Relaxed structures: amorphous SiO2/HfO2 with an oxide layer of 75% Y and 25% Be

Each slab has the added oxide between SiO2 below and HfO2 above. Learned potentials melted, quenched and relaxed it. DFT then relaxed only its middle, for up to 12 steps.

A slab (Be2Hf24O107Si24Y6), relaxed in r2SCAN:
163
Lattice="10.5 0 0 0 10.5 0 0 0 28" pbc="T T F"
O 5.556 5.339 5.017
O 2.915 6.08 5.044
O 4.749 7.971 5.138
O 3.831 10.454 5.057
O 6.627 9.704 5.161
O 1.243 9.675 5.292
Si 4.431 6.442 5.523
O 7.293 3.114 5.57
O 9.223 9.119 5.56
Si 5.069 9.499 5.597
O 1.045 4.351 5.678
O 0.517 7.113 5.676
Si 2.395 0.167 5.855
O 1.891 1.73 5.91
Si 1.555 5.878 5.934
O 9.864 2.401 5.981
Si 6.113 4.17 6.016
Si 0.204 8.68 6.068
Si 7.862 9.688 6.238
Si 0.844 2.901 6.414
Si 8.362 2.306 6.547
O 4.822 3.277 6.488
O 8.015 0.734 6.726
O 4.457 6.346 7.137
O 5.171 9.845 7.196
O 2.683 10.059 7.342
O 6.718 4.893 7.355
O 1.917 5.953 7.515
O 7.599 8.615 7.453
O 0.293 8.938 7.675
O 8.348 3.036 8.018
O 0.941 3.118 8.028
Si 4.509 2.993 8.068
Si 3.371 5.82 8.2
Si 4.021 10.445 8.177
O 3.85 1.557 8.267
Si 7.117 3.914 8.598
O 3.652 4.265 8.617
O 5.897 2.903 8.883
Si 7.792 8.379 9.011
Si 0.148 8.827 9.27
O 9.295 7.95 9.427
O 6.884 7.149 9.498
Si 0.657 3.401 9.613
O 3.179 6.458 9.679
O 4.185 9.889 9.667
O 10.248 4.747 9.768
O 7.353 9.7 9.799
O 7.376 4.652 10.001
O 1.419 8.218 10
O 10.37 10.208 10.032
O 10.247 2.199 10.153
O 1.903 3.584 10.677
Si 7.231 6.11 10.671
O 3.459 1.638 10.831
Si 2.126 7.009 10.828
Si 4.371 0.345 10.977
Si 9.982 0.906 11.03
O 5.895 0.847 11.136
Si 10.026 5.275 11.308
Si 7.159 10.357 11.257
O 8.675 6.356 11.444
O 8.425 0.825 11.486
O 0.84 6.218 11.513
Si 3.099 3.007 11.648
O 6.01 6.239 11.72
O 4.359 4.002 11.896
O 3.004 7.405 12.085
Be 5.623 4.795 12.255
O 4.043 9.942 12.262
O 0.296 0.881 12.433
O 9.677 4.155 12.36
O 6.846 9.198 12.389
Y 4.835 7.931 12.846
O 2.852 2.442 13.152
O 6.506 4.398 13.398
Y 8.674 7.782 13.438
O 9 9.897 13.76
Y 2.852 0.331 13.872
Si 10.243 0.41 13.943
Y 8.373 3.422 14.007
O 6.732 1.85 14.239
Y 4.871 3.16 14.273
O 1.035 10.219 14.574
Y 6.712 10.325 14.732
O 9.695 1.648 14.85
O 4.612 8.816 14.827
O 10.183 7.683 14.93
O 9.416 5.126 15.054
O 4.064 4.889 15.245
O 7.561 8.22 15.171
O 4.113 1.265 15.285
Be 10.474 6.235 15.291
Hf 9.104 8.567 16.467
O 8.102 10.439 16.523
O 8.132 3.172 16.64
O 0.7 6.008 16.629
Hf 4.612 8.397 16.846
O 0.245 3.107 16.927
O 5.81 6.659 16.87
O 5.691 10.204 16.86
Hf 9.45 1.464 17.002
O 5.231 3.115 16.989
O 0.023 10.139 16.997
Hf 9.44 4.775 17.091
Hf 4.379 5.15 17.097
Hf 4.317 1.205 17.229
O 8.7 6.683 17.16
O 3.266 6.992 17.391
O 3.171 9.778 17.396
O 2.644 1.583 18.188
O 2.754 4.634 18.219
Hf 1.569 6.465 18.321
Hf 6.825 3.182 18.352
Hf 7.094 6.704 18.437
O 8.144 8.598 18.427
Hf 1.447 10.182 18.363
Hf 7.007 10.225 18.436
Hf 1.459 3.148 18.477
O 8.074 1.482 18.569
O 8.025 4.813 18.61
O 0.755 8.3 18.789
O 5.583 8.434 18.808
O 0.232 1.374 18.883
O 5.541 1.355 18.902
O 0.237 4.891 18.905
O 5.571 4.925 18.882
O 1.483 3.133 20.532
O 6.733 3.133 20.53
O 1.485 6.633 20.534
O 6.734 6.634 20.532
O 1.488 10.128 20.537
O 6.735 10.131 20.533
O 4.207 3.141 20.726
O 9.456 3.132 20.724
O 4.205 6.643 20.728
O 9.457 6.636 20.728
O 4.207 10.138 20.727
O 9.459 10.132 20.727
Hf 0.073 1.383 21.015
Hf 5.322 1.389 21.014
Hf 0.072 4.884 21.015
Hf 5.322 4.891 21.014
Hf 0.076 8.384 21.02
Hf 5.324 8.39 21.016
Hf 2.736 3.139 22.116
Hf 7.984 3.132 22.115
Hf 2.736 6.639 22.12
Hf 7.987 6.633 22.117
Hf 2.739 10.137 22.121
Hf 7.988 10.132 22.117
O 1.441 1.389 22.49
O 3.883 1.39 22.539
O 6.689 1.387 22.489
O 9.132 1.383 22.539
O 1.44 4.889 22.49
O 3.883 4.891 22.54
O 6.69 4.887 22.488
O 9.132 4.881 22.538
O 1.445 8.384 22.495
O 3.888 8.391 22.547
O 6.695 8.385 22.49
O 9.137 8.385 22.545

A slab (Be2Hf24O107Si24Y6), relaxed in r2SCAN:
163
Lattice="10.5 0 0 0 10.5 0 0 0 28" pbc="T T F"
O 7.792 6.409 5.063
O 9.318 0.576 5.176
O 6.5 4.325 5.216
O 5.131 6.697 5.171
O 0.735 9.336 5.2
O 4.4 3.028 5.253
O 9.634 3.344 5.347
O 1.735 3.892 5.438
O 7.236 1.981 5.502
O 2.828 7.731 5.46
Si 6.416 5.857 5.638
O 10.344 5.91 5.554
Si 8.843 1.992 5.837
Si 5.953 2.95 5.818
O 9.013 8.357 5.816
Si 9.833 9.723 5.913
Si 0.259 4.372 5.957
Si 9.035 6.769 6.018
Si 2.049 9.017 6.058
Si 3.193 3.701 6.166
O 2.794 10.474 6.165
Si 3.943 6.858 6.273
O 3.531 5.275 6.647
O 3.059 2.506 7.288
O 6.294 5.914 7.267
O 9.304 1.963 7.406
O 5.747 2.725 7.407
Si 2.815 0.906 7.518
O 4.352 7.884 7.51
O 1.593 8.544 7.54
O 9.842 10.011 7.513
O 0.318 4.396 7.585
O 8.743 6.346 7.591
Si 10.226 0.905 8.24
O 1.346 0.961 8.209
O 3.918 0.04 8.403
Si 7.461 5.685 8.369
O 7.516 4.09 8.686
Si 4.123 8.917 8.755
Si 6.323 2.996 8.896
Si 0.7 4.84 9.072
O 0.847 6.462 9.106
Si 1.405 7.988 9.075
O 6.794 1.638 9.557
O 2.911 8.229 9.604
O 7.38 6.613 9.692
O 9.753 1.163 9.751
O 2.097 4.323 9.762
O 5.307 8.86 9.845
O 5.23 3.765 9.854
O 10.085 3.996 9.946
O 0.539 8.801 10.164
Si 10.092 2.484 10.641
O 1.132 2.305 11.167
Si 7.838 7.17 11.157
Si 2.002 3.675 11.264
O 8.771 8.561 11.255
Y 7.256 0.938 11.448
Si 5.056 3.821 11.463
Si 5.199 8.691 11.466
Si 10.346 8.928 11.626
O 8.914 2.534 11.722
O 3.501 3.386 11.803
O 6.519 7.827 11.834
O 8.502 5.991 11.982
O 5.367 5.314 12.052
O 4.03 7.656 12.07
O 5.23 10.18 12.08
O 6.042 2.745 12.166
O 10.497 10.416 12.215
O 1.145 4.63 12.274
O 0.293 7.897 12.866
Si 4.706 6.472 13.011
Y 9.225 4.326 13.053
Be 0.642 0.415 13.569
O 7.152 1.073 13.692
Y 4.232 0.904 13.773
Be 6.444 2.674 13.79
Y 1.575 6.071 13.751
O 3.654 5.63 13.913
O 1.998 1.185 14.03
O 5.434 7.375 14.153
O 10.094 2.154 14.275
O 7.672 3.552 14.389
O 5.075 2.731 14.56
O 10.07 5.794 14.613
Hf 9.535 8.063 14.632
O 7.882 7.069 14.658
O 10.399 10.026 14.739
Hf 8.65 0.89 14.914
O 1.652 4.463 15.336
Si 6.461 6.927 15.295
O 4.412 10.039 15.321
Hf 1.224 2.472 15.453
O 8.144 9.455 15.56
O 6.154 5.406 15.764
Y 4.162 4.27 15.882
Hf 7.672 3.897 16.355
O 10.332 7.653 16.372
O 7.952 1.621 16.628
O 3.018 2.519 16.587
O 9.823 3.446 16.744
Hf 10.32 5.478 16.687
O 2.807 7.891 16.73
O 6.173 7.858 16.662
O 0.786 1.153 16.985
Hf 4.335 9.206 17.015
O 5.963 3.401 17.227
Y 0.939 9.355 17.239
O 8.314 5.539 17.322
Hf 7.708 9.361 17.486
O 6.037 10.399 17.804
O 1.289 5.414 17.948
O 4.352 5.581 17.889
O 2.95 10.341 17.907
O 9.34 10.313 18.108
Hf 9.733 1.841 18.282
Hf 2.626 1.723 18.362
Hf 6.227 1.826 18.401
Hf 6.078 6.552 18.367
Hf 2.648 6.736 18.435
O 7.621 7.928 18.815
O 7.979 2.701 18.928
O 4.634 7.926 18.852
O 1.232 8.117 18.933
O 4.409 2.416 18.971
O 0.942 2.649 18.976
O 2.719 1.471 20.566
O 6.22 1.471 20.567
O 9.722 1.47 20.566
O 2.722 6.722 20.557
O 6.223 6.722 20.559
O 9.722 6.721 20.557
O 2.719 3.997 20.753
O 6.22 3.998 20.755
O 9.722 3.997 20.756
O 2.727 9.25 20.754
O 9.721 9.248 20.755
O 6.225 9.251 20.752
Hf 0.97 2.879 21.048
Hf 4.469 2.882 21.045
Hf 7.97 2.882 21.047
Hf 0.974 8.134 21.038
Hf 4.475 8.134 21.038
Hf 7.972 8.133 21.041
Hf 2.724 0.217 22.148
Hf 6.224 0.218 22.149
Hf 9.722 0.217 22.149
Hf 2.721 5.47 22.141
Hf 6.222 5.47 22.143
Hf 9.723 5.469 22.143
O 0.97 1.51 22.523
O 4.467 1.514 22.521
O 7.974 1.512 22.521
O 0.97 6.762 22.51
O 4.472 6.765 22.513
O 7.974 6.763 22.515
O 0.972 4.32 22.572
O 4.47 4.324 22.567
O 7.971 4.322 22.57
O 0.975 9.568 22.568
O 4.477 9.57 22.57
O 7.97 9.569 22.573

A slab (Be2Hf24O107Si24Y6), relaxed in r2SCAN:
163
Lattice="10.5 0 0 0 10.5 0 0 0 29" pbc="T T F"
O 3.676 7.601 5.373
O 3.082 10.198 5.507
O 5.307 5.463 5.588
O 2.122 2.226 5.67
O 2.661 4.949 5.663
O 0.123 4.007 5.865
O 5.762 9.239 5.88
Si 3.829 6.07 5.97
O 0.396 0.261 6.098
O 7.866 4.524 6.122
O 7.292 7.121 6.113
Si 4.127 9.036 6.052
Si 1.979 0.696 6.245
O 8.884 2.026 6.223
Si 1.704 3.715 6.226
O 8.358 9.813 6.177
Si 9.169 3.607 6.547
Si 6.698 5.622 6.469
Si 7.172 8.71 6.546
Si 9.377 0.523 6.675
O 3.804 6.419 7.553
O 4.008 9.13 7.669
O 2.336 0.606 7.84
O 1.901 3.538 7.829
O 6.119 5.39 8.021
O 9.402 3.874 8.132
O 7.287 8.563 8.18
O 9.405 0.626 8.302
O 8.967 6.445 8.416
Si 4.685 5.792 8.744
Si 3.455 10.267 8.664
Si 9.754 5.168 9.037
O 0.86 5.498 9.089
Si 8.414 7.812 9.09
O 4.608 0.813 9.187
Si 2.073 4.328 9.225
O 7.191 0.248 9.366
O 3.63 4.758 9.384
Si 8.763 0.056 9.608
O 4.971 7.064 9.731
O 9.323 9.006 9.682
O 2.71 9.71 10.011
Si 5.929 0.863 10.122
O 6.3 2.408 10.405
O 7.568 7.256 10.373
O 1.973 3.354 10.518
O 9.195 4.89 10.56
O 6.001 5.055 10.641
Si 6.12 6.702 10.818
O 9.21 0.908 10.918
Si 5.947 3.631 11.39
Si 2.239 10.149 11.503
O 5.855 10.45 11.486
O 2.726 1.178 11.781
Si 2.837 2.824 11.826
O 0.629 9.944 11.762
O 4.436 3.267 11.907
Si 8.8 4.591 12.093
Si 9.717 0.093 12.235
O 5.838 7.149 12.303
O 7.307 3.858 12.359
O 2.89 9.125 12.589
O 8.347 9.645 12.558
O 9.807 3.534 12.781
Si 6.848 10.368 12.769
O 2.105 3.383 13.127
O 8.824 5.937 13.059
O 6.97 1.317 13.423
Be 0.67 3.388 13.571
O 2.425 6.664 13.593
O 9.886 0.818 13.654
Si 2.429 8.226 13.871
O 6.127 9.598 14.023
O 4.547 5.096 14.289
Y 5.543 7.525 14.279
Y 8.53 2.457 14.412
Be 3.113 5.639 14.502
O 1.187 8.994 14.639
Si 8.672 6.047 14.684
O 3.613 8.503 15.032
O 0.345 3.34 15.073
O 7.719 4.768 15.112
O 7.853 7.398 15.163
Y 9.518 9.602 15.352
O 10.052 6.022 15.513
Hf 6.042 0.437 15.644
O 6.425 2.54 15.629
Hf 5.779 4.439 15.618
O 8.064 0.666 15.873
O 3.999 0.841 15.894
Hf 2.371 10.13 16.035
O 2.659 5.714 16.075
O 5.56 6.433 16.267
O 0.427 0.348 16.387
Hf 0.832 4.722 16.375
O 6.063 9.115 16.785
Hf 7.279 7.556 17.346
O 9.609 3.376 17.418
Hf 3.851 7.033 17.392
O 9.034 8.632 17.364
O 2.629 8.707 17.446
O 2.09 3.235 17.567
O 5.414 3.875 17.586
Y 7.546 2.349 17.734
O 2.292 0.758 17.782
O 5.826 1.013 17.813
Hf 0.365 1.722 18.018
Hf 3.984 1.885 18.079
O 0.758 5.496 18.321
O 7.585 5.732 18.271
O 8.935 0.911 18.47
O 5.598 7.159 18.572
O 3.677 5.668 18.795
Y 5.567 9.577 19.121
Y 9.336 4.766 19.175
Hf 5.786 5.029 19.188
Hf 9.399 9.566 19.188
Hf 2.177 4.381 19.259
Hf 2.239 9.727 19.3
O 0.556 0.411 19.51
O 3.923 0.52 19.502
O 7.335 3.526 19.629
O 7.578 8.629 19.562
O 0.496 3.188 19.725
O 3.924 3.235 19.664
O 0.519 8.427 19.696
O 3.777 8.42 19.745
O 5.7 9.696 21.345
O 9.191 9.695 21.347
O 2.201 4.445 21.355
O 5.704 4.447 21.357
O 9.193 4.446 21.359
O 2.199 9.693 21.351
O 2.204 1.916 21.544
O 5.701 1.919 21.549
O 9.199 1.919 21.547
O 2.203 7.166 21.546
O 5.705 7.165 21.55
O 9.202 7.165 21.547
Hf 0.452 3.032 21.836
Hf 3.953 3.032 21.837
Hf 7.45 3.036 21.84
Hf 0.451 8.281 21.832
Hf 3.955 8.28 21.83
Hf 7.452 8.282 21.831
Hf 2.202 0.443 22.934
Hf 5.7 0.442 22.933
Hf 9.198 0.445 22.933
Hf 2.203 5.695 22.938
Hf 5.704 5.695 22.943
Hf 9.201 5.696 22.942
O 0.453 4.399 23.31
O 3.952 4.398 23.312
O 7.449 4.399 23.321
O 0.444 9.648 23.303
O 3.954 9.646 23.303
O 7.447 9.649 23.305
O 0.453 1.589 23.356
O 3.949 1.588 23.363
O 7.45 1.591 23.363
O 0.453 6.841 23.361
O 3.953 6.84 23.361
O 7.455 6.843 23.365

A slab (Be2Hf24O107Si24Y6), relaxed in r2SCAN:
163
Lattice="10.5 0 0 0 10.5 0 0 0 29" pbc="T T F"
O 2.317 4.683 5.21
O 4.77 3.497 5.403
O 10.159 4.002 5.372
O 4.715 6.122 5.481
O 7.372 3.883 5.762
Si 3.841 4.795 5.802
O 1.594 2.268 5.984
Si 1.159 3.825 5.998
O 6.919 7.622 6.014
O 6.469 1.469 6.236
Si 6.066 3.047 6.286
Si 8.874 3.632 6.324
O 2.811 0.039 6.356
O 8.157 9.908 6.357
Si 5.41 7.195 6.49
O 8.982 2.022 6.617
O 4.389 8.449 6.558
O 9.612 7.793 6.771
Si 7.846 0.887 6.913
Si 8.081 8.376 6.898
Si 2.26 1.358 7.132
Si 3.17 9.232 7.249
O 3.602 4.779 7.401
O 1.856 8.238 7.416
O 1.033 4.197 7.585
O 8.996 4.578 7.646
O 3.384 2.216 7.945
O 5.712 3.369 7.858
Si 0.318 7.854 7.891
O 5.585 6.609 8.005
O 1.217 0.791 8.235
Si 4.162 3.597 8.344
O 7.768 0.681 8.498
Si 10.361 4.846 8.499
O 7.567 8.204 8.457
O 3.718 9.927 8.626
O 0.245 6.421 8.665
O 10.392 9.069 8.868
Si 6.399 7.384 9.185
Si 0.503 10.482 9.452
O 5.481 0.753 9.73
Si 7.088 0.901 9.917
O 3.877 3.828 9.907
O 10.363 4.201 9.942
O 5.446 8.445 9.91
Si 4.678 9.867 9.915
O 7.382 2.442 10.348
O 7.041 6.401 10.297
O 9.973 0.941 10.362
O 1.369 10.223 10.87
O 7.462 10.292 10.991
Si 4.259 4.268 11.407
O 4.055 9.853 11.394
O 4.362 5.823 11.505
Y 0.759 3.757 11.706
Si 0.188 0.441 11.815
Si 7.111 3.091 11.778
Si 7.634 6.088 11.758
O 7.927 4.494 11.894
O 5.543 3.488 11.976
O 9.039 6.864 12.046
O 3.017 3.673 12.409
O 0.543 1.799 12.731
Be 4.792 6.678 12.662
O 9.846 10.04 12.807
O 7.408 2.008 12.942
O 6.504 6.542 12.927
Si 4.019 10.249 12.937
Y 7.753 10.15 13.006
O 3.963 1.361 13.055
O 0.169 5.071 13.166
Si 10.18 6.601 13.239
O 1.004 7.547 13.16
O 3.748 7.342 13.503
O 2.648 9.67 13.574
Si 3.393 2.701 13.735
O 5.39 9.82 13.748
Si 2.381 8.071 13.886
Be 0.642 2.096 14.351
O 9.267 6.879 14.561
O 2.124 2.372 14.708
O 4.448 3.327 14.76
Y 6.548 2.523 14.931
O 7.824 4.292 14.852
Hf 7.059 6.234 14.997
O 7.601 0.45 15.1
O 10.111 2.333 15.493
O 2.108 8.053 15.483
O 7.341 8.193 15.54
O 5.285 5.939 15.718
Hf 5.954 9.809 15.762
O 5.198 1.173 16.158
Hf 9.187 4.046 16.402
O 10.32 9.214 16.407
O 0.094 5.606 16.511
Y 9.116 0.563 16.607
Hf 9.36 7.342 16.586
Y 3.433 2.243 16.787
O 8.039 5.782 16.813
O 4.944 8.685 16.977
O 7.918 2.521 17.075
Hf 1.633 8.749 17.204
O 2.721 4.332 17.405
Hf 4.503 5.399 17.379
O 2.354 0.095 17.583
O 5.363 3.624 17.553
O 6.86 10.431 17.729
O 2.688 6.954 17.821
O 8.174 8.104 18.096
Hf 1.184 5.348 18.226
Hf 6.338 1.874 18.326
O 0.146 7.513 18.347
O 10.247 3.811 18.396
Hf 6.115 8.595 18.587
O 4.406 1.496 18.82
O 9.659 0.151 18.869
O 5.159 6.627 18.899
Hf 9.268 8.839 19.531
Hf 2.99 0.336 19.563
O 4.503 9.159 19.647
Hf 3.363 7.413 19.69
O 7.439 2.1 19.934
Y 9.784 2.219 19.871
O 1.964 8.973 19.919
O 1.642 1.764 20.038
O 2.029 5.764 20.036
O 7.388 9.054 20.163
O 3.339 0.289 21.709
O 8.591 0.282 21.717
O 3.337 3.791 21.714
O 8.588 3.788 21.717
O 3.333 7.298 21.712
O 8.585 7.287 21.716
O 0.814 0.29 21.904
O 6.065 0.289 21.91
O 0.812 3.791 21.905
O 6.065 3.789 21.911
O 0.809 7.291 21.905
O 6.06 7.289 21.908
Hf 1.93 2.04 22.195
Hf 7.18 2.038 22.203
Hf 1.926 5.543 22.196
Hf 7.177 5.541 22.201
Hf 1.929 9.041 22.193
Hf 7.178 9.039 22.201
Hf 4.593 0.288 23.295
Hf 9.847 0.286 23.297
Hf 4.593 3.788 23.298
Hf 9.845 3.788 23.298
Hf 4.59 7.29 23.296
Hf 9.842 7.289 23.297
O 0.494 2.038 23.718
O 3.301 2.041 23.666
O 5.741 2.038 23.724
O 8.554 2.041 23.672
O 0.491 5.54 23.721
O 3.297 5.544 23.667
O 5.738 5.54 23.724
O 8.551 5.541 23.671
O 0.493 9.039 23.72
O 3.3 9.045 23.667
O 5.74 9.037 23.723
O 8.551 9.038 23.674

A slab (Be2Hf24O107Si24Y6), relaxed in r2SCAN:
163
Lattice="10.5 0 0 0 10.5 0 0 0 29" pbc="T T F"
O 1.498 8.148 5.242
O 9.318 9.075 5.343
O 4.139 8.991 5.371
O 6.758 9.815 5.611
O 3.448 6.298 5.661
Si 2.994 7.885 5.845
Si 0.307 8.926 6.033
O 0.81 10.486 6.136
Si 5.265 9.789 6.297
Si 8.231 9.89 6.269
O 5.073 0.924 6.472
O 8.931 0.849 6.661
O 4.364 3.748 6.702
O 0.397 2.699 6.914
Si 3.603 5.219 6.922
Si 0.012 1.104 7.024
Si 4.455 2.186 7.309
O 2.082 4.79 7.353
O 2.952 1.601 7.507
O 2.825 8.132 7.452
O 10.45 8.149 7.451
O 5.263 8.869 7.675
O 8.076 9.159 7.703
Si 1.056 3.74 8.022
O 4.382 6.175 8.03
O 8.307 6.559 8.122
Si 4.171 7.804 8.311
Si 9.045 8.014 8.28
O 0.596 0.721 8.522
O 5.297 2.321 8.708
Si 2.056 1.378 8.84
O 6.665 4.502 8.823
O 10.365 4.466 8.829
O 1.793 2.924 9.253
Si 7.511 5.783 9.319
O 2.863 0.338 9.774
Si 5.883 3.387 9.754
O 9.045 8.584 9.833
O 4.39 8.021 9.861
Si 10.179 5.094 10.306
O 8.578 5.165 10.336
O 0.404 6.526 10.344
Be 5.821 8.104 10.31
O 6.786 6.821 10.363
O 4.741 4.258 10.491
O 6.722 2.467 10.841
O 1.626 8.712 10.903
O 6.552 9.316 10.944
Si 8.203 9.321 11.03
O 2.794 6.087 11.13
O 8.533 0.446 11.239
Si 2.479 10.08 11.177
Si 1.523 7.139 11.365
Si 3.647 4.78 11.56
O 10.427 4.351 11.734
O 2.695 3.503 11.844
O 1.737 0.889 11.91
Si 7.704 1.705 11.899
Be 7.491 6.85 11.905
O 3.675 9.612 12.106
O 8.469 8.306 12.294
O 8.506 2.903 12.633
Si 2.506 2.129 12.651
Si 9.204 4.373 12.844
O 8.264 5.714 12.777
O 4.471 5.146 12.919
O 1.116 7.074 12.923
O 6.267 7.242 12.88
Y 5.409 9.415 13.141
O 6.989 0.907 13.221
O 3.898 1.555 13.299
Si 5.183 6.35 13.715
O 1.733 2.436 14.059
O 4.177 7.532 14.138
O 9.764 4.505 14.357
Y 8.518 7.362 14.362
Si 7.654 0.463 14.683
Y 2.119 7.714 14.673
O 9.242 0.618 14.781
O 1.815 9.886 14.759
O 7.214 9.37 14.884
O 5.991 5.733 14.975
Hf 3.147 0.978 15.066
O 4.695 10.171 15.228
Y 0.847 3.816 15.475
O 10.166 8.207 15.598
Hf 0.218 10.264 15.808
O 6.897 1.165 15.945
O 1.993 5.734 15.99
O 1.248 1.411 16.395
O 3.847 2.214 16.402
O 8.072 6.849 16.538
Hf 5.974 9.844 16.775
Hf 6.212 6.005 16.906
O 2.784 7.992 17.002
O 5.507 7.905 17.137
Y 5.847 2.68 17.29
O 4.709 4.602 17.398
Si 2.141 6.58 17.374
O 7.32 4.385 17.609
O 0.662 3.946 17.719
Hf 9.384 7.827 17.719
O 7.917 9.348 17.726
O 0.273 9.474 17.675
O 4.215 9.999 17.945
Y 2.284 2.462 18.035
O 0.682 6.673 18.091
O 6.337 0.835 18.613
O 3.09 6.212 18.692
Hf 4.191 8.046 18.781
O 4.298 2.457 18.958
O 9.063 6.325 19.13
O 5.781 6.234 19.16
O 9.641 0.927 19.31
Hf 4.299 4.605 19.374
Hf 0.37 4.987 19.355
Hf 8.012 10.41 19.441
O 2.299 0.894 19.48
Hf 7.615 5.003 19.494
Hf 0.734 10.133 19.488
Hf 4.375 0.525 19.618
O 9.318 3.871 19.948
O 2.287 3.978 19.866
O 2.519 8.829 19.903
O 9.444 8.905 19.906
O 5.612 9.113 19.938
O 6.054 3.736 20.016
O 0.654 4.964 21.576
O 4.154 4.96 21.579
O 7.635 4.963 21.581
O 0.652 10.215 21.581
O 4.137 10.208 21.576
O 7.657 10.21 21.581
O 0.648 2.441 21.778
O 4.146 2.431 21.762
O 7.642 2.437 21.768
O 0.652 7.687 21.768
O 4.151 7.683 21.77
O 7.654 7.687 21.778
Hf 2.4 3.554 22.059
Hf 5.892 3.556 22.063
Hf 9.395 3.552 22.061
Hf 2.401 8.805 22.061
Hf 5.9 8.798 22.06
Hf 9.404 8.806 22.067
Hf 0.648 0.968 23.165
Hf 4.144 0.967 23.157
Hf 7.645 0.97 23.159
Hf 0.652 6.22 23.159
Hf 4.149 6.217 23.163
Hf 7.649 6.216 23.165
O 2.402 4.927 23.531
O 5.895 4.925 23.541
O 9.397 4.927 23.527
O 2.396 10.176 23.537
O 5.895 10.176 23.523
O 9.402 10.178 23.538
O 2.402 2.119 23.587
O 5.892 2.117 23.587
O 9.391 2.117 23.587
O 2.399 7.369 23.589
O 5.899 7.367 23.59
O 9.405 7.367 23.59

A slab (Be2Hf24O107Si24Y6), relaxed in r2SCAN:
163
Lattice="10.5 0 0 0 10.5 0 0 0 29" pbc="T T F"
O 9.98 6.447 5.258
O 8.835 9.25 5.279
O 1.002 4.284 5.604
O 8.344 1.584 5.686
Si 9.176 7.733 5.897
O 3.7 4.014 6.022
O 8.813 4.104 6
O 4.013 0.08 6.06
O 2.123 1.965 6.125
Si 10.143 5.045 6.099
O 7.734 7.048 6.089
O 5.351 8.254 6.053
Si 8.335 0.041 6.208
O 6.27 3.27 6.27
Si 2.203 3.553 6.43
Si 7.845 2.907 6.521
O 1.362 9.98 6.484
O 6.756 10.362 6.547
O 5.545 5.747 6.64
Si 2.582 0.539 6.712
Si 5.262 9.753 6.676
Si 5.084 4.227 6.838
Si 6.294 7.138 6.77
O 10.095 8.07 7.194
O 9.394 0.018 7.463
Si 0.196 9.522 7.549
O 10.331 5.324 7.701
O 1.98 3.914 8.018
O 7.871 2.614 8.136
O 2.798 0.661 8.312
O 6.611 7.559 8.317
O 4.989 9.603 8.263
O 4.756 4.007 8.408
Si 0.583 4.335 8.748
O 10.26 2.956 8.921
O 0.914 9.46 8.998
Si 6.094 8.814 9.248
Si 8.748 2.691 9.474
Si 1.91 0.144 9.564
O 7.338 9.738 9.711
Si 4.567 4.259 9.963
O 0.794 5.25 10.05
O 8.265 4.04 10.242
O 4.94 5.777 10.244
O 1.132 1.274 10.332
O 8.637 1.387 10.371
O 5.439 8.227 10.609
O 3.133 3.977 10.768
O 2.773 9.838 10.767
Si 8.236 10.4 10.931
O 5.312 3.143 10.951
O 7.263 6.351 11.202
Be 1.521 2.315 11.321
Si 5.673 6.767 11.308
O 9.613 9.556 11.267
Si 8.078 4.992 11.52
Si 0.63 4.964 11.638
Y 0.724 8.29 11.776
O 3.016 1.746 11.895
Si 3.989 3.131 11.947
O 0.809 3.432 12.032
O 9.576 5.456 12.016
Si 3.12 0.129 12.161
O 7.531 10.484 12.367
O 1.366 6.128 12.49
O 7.38 4.19 12.729
O 5.093 6.654 12.781
O 4.527 10.39 12.854
O 1.885 10.163 13.144
O 4.096 3.561 13.431
O 10.256 8.073 13.539
Y 8.934 9.836 13.854
Be 5.533 6.342 14.191
Si 7.585 4.621 14.288
Y 0.029 6.083 14.377
O 7.231 6.216 14.394
Si 4.939 10.272 14.446
O 5.975 9.083 14.623
O 9.147 4.412 14.672
Si 1.902 0.085 14.827
O 1.84 1.703 14.963
O 5.528 1.146 15.096
O 8.818 1.203 15.118
O 6.561 3.74 15.189
O 3.451 10.107 15.211
Y 3.815 2.767 15.446
O 0.588 9.923 15.421
O 5.152 6.516 15.683
O 1.057 4.875 15.837
O 8.583 8.709 15.765
Hf 7.31 2.047 16.011
Y 0.024 2.821 16.011
Hf 6.76 7.791 15.976
O 3.565 4.501 16.538
O 8.61 3.303 17.021
Hf 9.794 9.646 17.152
O 3.582 1.816 17.467
O 6.102 8.84 17.468
O 10.146 1.058 17.616
Hf 4.889 5.528 17.625
O 6.994 6.461 17.584
O 6.713 1.244 17.697
Hf 1.817 5.228 17.721
O 3.227 6.763 17.722
O 0.554 8.4 17.84
O 10.131 5.812 17.98
Y 4.737 10.483 18.055
O 0.975 3.366 18.166
Hf 8.276 4.957 18.242
O 6.28 4.054 18.347
O 2.908 9.549 18.564
O 8.65 8.797 18.725
O 3.315 4.407 18.977
Hf 3.066 2.491 19.24
Hf 10.165 2.174 19.307
Hf 10.166 7.391 19.286
Hf 6.728 7.947 19.286
Hf 6.861 2.376 19.382
Hf 3.368 7.919 19.387
O 8.622 3.635 19.64
O 5.131 6.536 19.557
O 4.946 1.566 19.776
O 8.35 6.437 19.834
O 1.541 6.635 19.776
O 5.162 9.083 19.78
O 8.454 1.142 19.854
O 1.45 1.395 19.877
O 3.233 2.443 21.471
O 6.737 2.448 21.473
O 10.234 2.445 21.467
O 3.248 7.697 21.478
O 6.744 7.699 21.483
O 10.239 7.694 21.48
O 3.239 5.174 21.666
O 6.739 5.175 21.673
O 10.239 5.173 21.666
O 3.239 10.421 21.668
O 6.74 10.424 21.674
O 10.239 10.42 21.662
Hf 1.488 1.039 21.952
Hf 4.988 1.039 21.959
Hf 8.491 1.04 21.956
Hf 1.49 6.29 21.961
Hf 4.991 6.291 21.965
Hf 8.491 6.293 21.966
Hf 3.235 3.704 23.052
Hf 6.738 3.704 23.057
Hf 10.237 3.703 23.05
Hf 3.24 8.955 23.06
Hf 6.741 8.957 23.064
Hf 10.241 8.957 23.058
O 1.486 2.414 23.421
O 4.986 2.414 23.426
O 8.488 2.415 23.424
O 1.493 7.665 23.429
O 4.991 7.667 23.434
O 8.491 7.666 23.438
O 1.488 4.853 23.481
O 4.985 4.853 23.488
O 8.49 4.854 23.486
O 1.487 10.107 23.483
O 4.987 10.107 23.488
O 8.494 10.108 23.485
